Relaxed point defects in SiGe2 (P42/ncm)

Each is one defect in a periodic cell, named by the atoms that it adds and removes. Nearby atoms may have rearranged, and its site needn't be the most stable one. Unless it was free, the lattice is the bulk crystal's, which may come from another functional.

One interstitial Ge atom (Ge33Si16, charge -1, atomic moments summing to 0.5 μB), loosely relaxed in r2SCAN:
49
Lattice="-10.6455 0 0 0 -10.6455 0 -5.3228 -5.3228 9.5549" pbc="T T T"
Si -2.786 -7.952 0.115
Si -5.316 -5.396 0.103
Si -10.681 -5.2 0.113
Si -2.588 -2.669 0.104
Ge -7.096 -9.75 1.324
Ge -1.751 -9.762 1.314
Ge -8.871 -6.232 1.316
Ge -7.139 -4.435 1.314
Ge -8.879 -0.884 1.326
Ge -3.549 -0.846 1.316
Ge -3.58 -6.202 1.512
Ge -1.786 -4.407 1.511
Ge -4.455 -12.384 3.405
Ge -11.539 -8.884 3.428
Ge -9.75 -7.093 3.428
Ge -6.247 -3.532 3.404
Ge -9.781 -12.42 3.472
Ge -6.211 -8.852 3.475
Ge -4.442 -7.069 3.602
Ge -11.563 -3.543 3.601
Si -7.984 -13.303 4.8
Si -2.72 -13.207 4.818
Si -10.655 -10.629 4.807
Si -5.33 -10.649 4.804
Si -13.29 -8.05 4.83
Si -8.005 -7.977 4.807
Si -10.579 -5.34 4.829
Si -5.423 -5.266 4.818
Ge -7.13 -11.504 6.127
Ge -8.865 -9.766 6.121
Ge -3.942 -4.045 6.144
Ge -12.418 -11.491 6.174
Ge -3.566 -9.79 6.164
Ge -12.12 -6.509 6.183
Ge -7.142 -6.213 6.172
Ge -8.841 -4.419 6.164
Ge -13.382 -5.251 7.83
Ge -4.779 -13.851 8.231
Ge -11.568 -12.429 8.249
Ge -11.264 -7.37 8.238
Ge -6.204 -7.065 8.245
Ge -9.82 -14.184 8.262
Ge -15.094 -8.811 8.26
Ge -6.477 -12.156 8.359
Ge -9.555 -9.073 8.352
Si -15.904 -15.887 9.47
Si -13.392 -13.371 9.474
Si -13.25 -7.957 9.507
Si -10.671 -5.385 9.505

One interstitial Si atom (Ge32Si17, charge +2), loosely relaxed in r2SCAN:
49
Lattice="-10.6455 0 0 0 -10.6455 0 -5.3228 -5.3228 9.5549" pbc="T T T"
Ge -7.049 -9.676 1.313
Ge -1.78 -9.651 1.318
Ge -8.858 -6.156 1.321
Ge -3.578 -6.207 1.312
Ge -1.793 -4.472 1.32
Ge -7.097 -4.396 1.322
Ge -8.781 -0.821 1.321
Ge -3.609 -0.831 1.318
Si -0.995 -1.589 1.401
Ge -9.692 -12.398 3.441
Ge -4.425 -12.409 3.426
Ge -11.492 -8.831 3.425
Ge -6.168 -8.834 3.426
Ge -9.728 -7.077 3.407
Ge -4.42 -7.087 3.424
Ge -11.507 -3.569 3.439
Ge -6.179 -3.527 3.408
Si -7.954 -7.972 4.75
Si -5.282 -5.302 4.749
Si -13.281 -13.275 4.75
Si -7.916 -13.295 4.767
Si -10.625 -10.618 4.751
Si -5.289 -10.617 4.751
Si -13.283 -7.962 4.751
Si -10.603 -5.338 4.767
Ge -12.396 -11.504 6.088
Ge -7.069 -11.501 6.078
Ge -8.83 -9.753 6.067
Ge -3.511 -9.741 6.08
Ge -12.396 -6.184 6.078
Ge -7.082 -6.171 6.054
Ge -8.837 -4.416 6.067
Ge -3.5 -4.426 6.064
Ge -15.046 -14.073 8.144
Ge -6.181 -7.076 8.137
Ge -9.765 -14.135 8.151
Ge -11.528 -12.374 8.18
Ge -6.2 -12.363 8.174
Ge -9.822 -8.854 8.151
Ge -15.069 -8.831 8.202
Ge -11.533 -7.057 8.172
Si -15.899 -15.878 9.505
Si -10.655 -15.9 9.464
Si -13.296 -13.245 9.536
Si -8 -13.247 9.465
Si -10.655 -10.606 9.534
Si -5.313 -10.602 9.531
Si -8.017 -7.995 9.513
Si -13.295 -7.943 9.529

One interstitial Si atom (Ge32Si17, charge -2), loosely relaxed in r2SCAN:
49
Lattice="-10.6455 0 0 0 -10.6455 0 -5.3228 -5.3228 9.5549" pbc="T T T"
Si -2.783 -7.967 0.136
Si -5.33 -5.387 0.117
Si -10.672 -5.207 0.136
Si -2.598 -2.661 0.12
Ge -1.683 -9.794 1.265
Ge -7.09 -9.746 1.334
Ge -8.844 -6.301 1.27
Ge -7.17 -4.417 1.31
Ge -8.883 -0.897 1.334
Ge -3.57 -0.819 1.306
Ge -3.59 -6.209 1.522
Ge -1.783 -4.403 1.526
Ge -4.448 -12.383 3.417
Ge -11.553 -8.877 3.422
Ge -9.755 -7.082 3.426
Ge -6.248 -3.541 3.42
Ge -9.781 -12.425 3.49
Ge -6.202 -8.85 3.49
Ge -4.446 -7.069 3.622
Ge -11.56 -3.539 3.619
Si -7.987 -13.309 4.815
Si -2.717 -13.222 4.84
Si -10.662 -10.621 4.801
Si -5.318 -10.644 4.817
Si -8.004 -7.964 4.801
Si -5.403 -5.266 4.846
Si -13.288 -8.027 4.851
Si -10.605 -5.342 4.852
Ge -7.136 -11.492 6.116
Ge -8.871 -9.754 6.106
Ge -12.409 -11.488 6.176
Ge -3.553 -9.785 6.176
Ge -12.21 -6.422 6.234
Ge -7.143 -6.217 6.18
Ge -8.847 -4.428 6.174
Ge -3.847 -4.13 6.189
Si -13.408 -5.231 7.972
Ge -4.837 -13.792 8.151
Ge -11.556 -12.422 8.247
Ge -11.25 -7.383 8.207
Ge -6.211 -7.08 8.248
Ge -9.815 -14.172 8.261
Ge -15.108 -8.822 8.263
Ge -6.528 -12.108 8.367
Ge -9.54 -9.091 8.353
Si -13.384 -13.483 9.349
Si -15.783 -5.252 9.34
Si -13.258 -7.921 9.457
Si -10.715 -5.374 9.457

One interstitial Si atom (Ge32Si17, charge -4), relaxed in r2SCAN:
49
Lattice="-10.6455 0 0 0 -10.6455 0 -5.3228 -5.3228 9.5549" pbc="T T T"
Si -2.769 -7.971 0.09
Si -5.344 -5.37 0.133
Si -10.661 -5.214 0.091
Si -2.617 -2.639 0.135
Ge -1.651 -9.764 1.245
Ge -8.867 -6.332 1.246
Ge -7.11 -9.752 1.292
Ge -8.874 -0.873 1.294
Ge -7.183 -4.442 1.356
Ge -3.542 -0.802 1.359
Ge -3.575 -6.211 1.496
Ge -1.777 -4.409 1.495
Ge -9.801 -12.452 3.443
Ge -11.538 -8.877 3.424
Ge -6.179 -8.832 3.445
Ge -9.751 -7.094 3.425
Ge -4.467 -12.39 3.468
Ge -6.25 -3.529 3.472
Ge -4.4 -7.034 3.64
Ge -11.597 -3.587 3.638
Si -8.021 -13.301 4.818
Si -10.655 -10.649 4.782
Si -5.331 -10.614 4.816
Si -7.98 -7.977 4.785
Si -2.733 -13.235 4.855
Si -13.261 -8.021 4.871
Si -10.61 -5.371 4.869
Si -5.4 -5.258 4.858
Ge -7.146 -11.486 6.095
Ge -8.891 -9.741 6.119
Ge -12.411 -11.49 6.163
Ge -3.556 -9.78 6.175
Ge -7.145 -6.22 6.166
Ge -8.855 -4.431 6.177
Ge -3.844 -4.144 6.185
Ge -12.193 -6.438 6.27
Si -13.391 -5.231 7.965
Ge -9.829 -14.18 8.243
Ge -4.822 -13.813 8.157
Ge -11.566 -12.404 8.239
Ge -15.097 -8.801 8.241
Ge -6.23 -7.064 8.241
Ge -6.505 -12.125 8.333
Ge -11.278 -7.352 8.261
Ge -9.571 -9.059 8.377
Si -13.388 -13.478 9.341
Si -15.794 -5.246 9.341
Si -13.256 -7.959 9.5
Si -10.669 -5.375 9.502

One interstitial Si atom (Ge32Si17, charge -1, atomic moments summing to 0.4 μB), loosely relaxed in r2SCAN:
49
Lattice="-10.6455 0 0 0 -10.6455 0 -5.3228 -5.3228 9.5549" pbc="T T T"
Si -2.778 -7.955 0.115
Si -5.319 -5.396 0.103
Si -10.679 -5.206 0.116
Si -2.589 -2.668 0.105
Ge -7.089 -9.757 1.326
Ge -1.724 -9.76 1.306
Ge -8.875 -6.264 1.307
Ge -7.15 -4.453 1.32
Ge -8.869 -0.89 1.328
Ge -3.534 -0.84 1.323
Ge -3.578 -6.204 1.507
Ge -1.785 -4.408 1.511
Ge -4.455 -12.385 3.404
Ge -11.542 -8.876 3.436
Ge -9.758 -7.092 3.436
Ge -6.248 -3.536 3.403
Ge -9.781 -12.417 3.472
Ge -6.211 -8.85 3.475
Ge -4.44 -7.07 3.598
Ge -11.558 -3.543 3.6
Si -7.983 -13.301 4.798
Si -2.718 -13.21 4.814
Si -10.656 -10.624 4.807
Si -5.329 -10.649 4.802
Si -13.29 -8.032 4.844
Si -8.006 -7.974 4.807
Si -10.595 -5.342 4.845
Si -5.42 -5.268 4.814
Ge -7.133 -11.499 6.126
Ge -8.869 -9.76 6.123
Ge -3.923 -4.062 6.142
Ge -12.416 -11.494 6.172
Ge -3.562 -9.789 6.162
Ge -12.166 -6.464 6.228
Ge -7.138 -6.214 6.171
Ge -8.84 -4.419 6.162
Si -13.427 -5.209 7.825
Ge -4.791 -13.843 8.207
Ge -11.563 -12.433 8.246
Ge -6.201 -7.072 8.245
Ge -9.812 -14.185 8.262
Ge -15.093 -8.82 8.261
Ge -11.279 -7.355 8.255
Ge -6.48 -12.151 8.355
Ge -9.568 -9.06 8.353
Si -15.862 -15.896 9.44
Si -13.385 -13.415 9.441
Si -13.254 -7.969 9.517
Si -10.66 -5.381 9.516

Ge in place of one Si atom (Ge33Si15, charge -2), loosely relaxed in r2SCAN:
48
Lattice="-10.6455 0 0 0 -10.6455 0 -5.3228 -5.3228 9.5549" pbc="T T T"
Si -7.991 -7.992 0.042
Si -5.353 -5.297 0.005
Si -10.647 -5.242 0.02
Si -8.027 -2.563 0.073
Ge -9.17 -0.728 1.232
Ge -7.141 -9.838 1.346
Ge -8.893 -6.193 1.345
Ge -3.545 -6.187 1.301
Ge -7.13 -4.402 1.347
Ge -3.561 -0.851 1.325
Ge -1.81 -9.715 1.423
Ge -1.787 -4.4 1.359
Ge -9.686 -12.437 3.428
Ge -4.428 -12.433 3.431
Ge -6.167 -8.892 3.387
Ge -9.787 -7.116 3.436
Ge -4.4 -7.102 3.413
Ge -11.508 -8.908 3.512
Ge -6.194 -3.561 3.458
Ge -11.485 -3.535 3.455
Si -7.991 -8.064 4.684
Si -10.625 -10.705 4.819
Si -5.304 -10.649 4.777
Si -13.303 -7.998 4.797
Si -5.308 -5.356 4.766
Si -10.625 -5.332 4.803
Si -13.287 -2.679 4.765
Si -7.945 -2.692 4.826
Ge -7.102 -6.334 6.021
Ge -12.431 -11.562 6.139
Ge -7.086 -11.507 6.122
Ge -8.859 -9.773 6.11
Ge -3.53 -9.784 6.125
Ge -12.428 -6.212 6.132
Ge -8.796 -4.492 6.146
Ge -3.547 -4.434 6.097
Ge -6.233 -7.224 8.109
Ge -9.755 -14.139 8.206
Ge -15.074 -14.043 8.169
Ge -11.568 -12.416 8.232
Ge -6.198 -12.309 8.222
Ge -15.031 -8.847 8.229
Ge -9.8 -8.845 8.224
Ge -11.556 -7.07 8.235
Ge -6.177 -15.546 8.819
Si -10.648 -15.926 9.532
Si -7.966 -13.309 9.543
Si -7.997 -7.975 9.537

One interstitial Si atom (Ge64Si33, charge +4), relaxed in r2SCAN:
97
Lattice="0 10.6455 -9.5549 10.6455 0 -9.5549 -10.6455 0 -9.5549" pbc="T T T"
Ge 0.841 8.643 -25.204
Si 0.002 10.643 -23.795
Ge 3.557 9.795 -22.563
Ge 1.769 6.194 -22.533
Ge -1.828 9.73 -22.538
Ge -6.186 8.875 -20.468
Ge 4.425 8.865 -20.462
Ge -0.85 3.557 -20.434
Ge -4.436 7.102 -20.435
Ge 0.883 7.112 -20.44
Ge -0.864 8.866 -20.44
Si 2.679 2.705 -19.107
Si -5.322 5.324 -19.106
Si -0.005 5.346 -19.101
Si 5.321 5.325 -19.108
Si -2.658 7.987 -19.115
Si 2.656 8.004 -19.118
Si -5.268 10.633 -19.137
Ge -2.002 0.841 -17.793
Ge 1.803 4.496 -17.794
Ge -1.767 6.23 -17.755
Ge 3.562 6.245 -17.783
Ge 6.958 9.648 -17.784
Ge -8.639 9.806 -17.797
Ge -3.514 9.767 -17.772
Ge 1.763 9.767 -17.771
Ge -3.535 4.473 -17.743
Ge -7.108 6.177 -17.742
Si 0.016 0.014 -16.719
Ge -4.467 3.538 -15.699
Ge 6.245 3.561 -15.657
Ge 1.005 3.689 -15.654
Ge 9.646 6.959 -15.657
Ge -6.173 7.111 -15.699
Ge -0.878 7.134 -15.67
Ge 4.408 7.081 -15.658
Ge -4.415 8.878 -15.686
Ge 0.89 8.881 -15.671
Ge 4.496 1.804 -15.647
Ge -0.841 2.004 -15.648
Ge 6.154 8.84 -15.646
Si -7.98 2.661 -14.327
Si -2.727 2.69 -14.272
Si 2.706 2.677 -14.334
Si -5.322 5.323 -14.335
Si 5.325 5.321 -14.333
Si -0.013 5.377 -14.305
Si -7.916 7.962 -14.279
Si -2.658 7.986 -14.327
Si 2.651 7.99 -14.324
Si 7.945 7.969 -14.335
Si -5.299 10.64 -14.34
Si 0.003 10.644 -14.324
Ge -3.556 0.853 -13.009
Ge 1.827 0.916 -12.985
Ge 7.111 0.882 -13.001
Ge -7.104 4.444 -13.007
Ge 8.864 4.424 -12.98
Ge -1.77 4.459 -12.974
Ge 3.553 4.464 -12.971
Ge -3.544 6.208 -13.006
Ge 1.784 6.223 -12.98
Ge 7.095 6.185 -12.973
Ge -1.78 9.781 -12.999
Ge 3.536 9.767 -13.002
Ge -9.729 1.828 -10.902
Ge -4.421 1.784 -10.907
Ge 0.87 1.783 -10.887
Ge 6.194 1.771 -10.909
Ge -0.879 3.536 -10.884
Ge 4.443 3.542 -10.879
Ge -6.182 3.553 -10.916
Ge -4.461 7.096 -10.914
Ge 0.853 7.089 -10.878
Ge -0.917 8.816 -10.901
Si -0.001 0.004 -9.561
Si 5.27 0.015 -9.579
Si -2.655 2.651 -9.563
Si 2.661 2.665 -9.561
Si 7.962 2.73 -9.61
Si 2.691 7.917 -9.615
Si 0.004 5.302 -9.544
Si -2.678 7.946 -9.549
Ge -1.765 0.887 -8.216
Ge 3.514 0.886 -8.217
Ge -6.955 1.003 -8.232
Ge -3.565 4.407 -8.228
Ge 1.768 4.422 -8.2
Ge -1.806 6.154 -8.239
Ge -0.879 1.762 -6.116
Ge 4.423 1.769 -6.131
Ge 0.885 3.513 -6.115
Si 5.302 0.004 -4.787
Si -2.641 2.655 -4.77
Si 0.014 5.27 -4.753
Ge 1.783 0.87 -3.444
Si -0.002 0.002 -0.089
